Relaxed structures from a DFT study of a 5-layer stack of WSe2 in AbA BcB AbA BcB CaC stacking; sites lettered from the bottom, anions in capitals

They can include metastable forms, forms that only their symmetry keeps from distorting, and reference structures, such as a clean host or a free molecule. Many lattices were held, and may come from another functional.

A free-standing sheet (10 Se and 5 W atoms), relaxed in r2SCAN+rVV10:
15
Lattice="2.8606 -1.6516 0 2.8606 1.6516 0 0 0 44" pbc="T T F"
Se 0 0 7.115
W 1.907 0 8.782
Se 0 0 10.45
Se 1.907 0 13.726
W 3.814 0 15.394
Se 1.907 0 17.061
Se 0 0 20.332
W 1.907 0 22
Se 0 0 23.668
Se 1.907 0 26.938
W 3.814 0 28.605
Se 1.907 0 30.274
Se 3.814 0 33.551
W 0 0 35.218
Se 3.814 0 36.886

A free-standing sheet (10 Se and 5 W atoms), relaxed in rev-vdW-DF2:
15
Lattice="2.857 -1.6495 0 2.857 1.6495 0 0 0 44" pbc="T T F"
Se 0 0 7.19
W 1.905 0 8.876
Se 0 0 10.565
Se 1.905 0 13.75
W 3.809 0 15.437
Se 1.905 0 17.125
Se 0 0 20.311
W 1.905 0 22
Se 0 0 23.688
Se 1.905 0 26.875
W 3.809 0 28.562
Se 1.905 0 30.251
Se 3.809 0 33.436
W 0 0 35.124
Se 3.809 0 36.81

A free-standing sheet (10 Se and 5 W atoms), relaxed in optB86b-vdW:
15
Lattice="2.855 -1.6483 0 2.855 1.6483 0 0 0 44" pbc="T T F"
Se 0 0 7.164
W 1.903 0 8.851
Se 0 0 10.54
Se 1.903 0 13.736
W 3.807 0 15.425
Se 1.903 0 17.113
Se 0 0 20.311
W 1.903 0 22
Se 0 0 23.689
Se 1.903 0 26.887
W 3.807 0 28.574
Se 1.903 0 30.264
Se 3.807 0 33.461
W 0 0 35.149
Se 3.807 0 36.836

A free-standing sheet (10 Se and 5 W atoms), relaxed in LDA:
15
Lattice="2.8167 -1.6262 0 2.8167 1.6262 0 0 0 44" pbc="T T F"
Se 0 0 7.472
W 1.878 0 9.142
Se 0 0 10.816
Se 1.878 0 13.894
W 3.756 0 15.566
Se 1.878 0 17.239
Se 0 0 20.327
W 1.878 0 22
Se 0 0 23.673
Se 1.878 0 26.761
W 3.756 0 28.432
Se 1.878 0 30.106
Se 3.756 0 33.185
W 0 0 34.858
Se 3.756 0 36.528
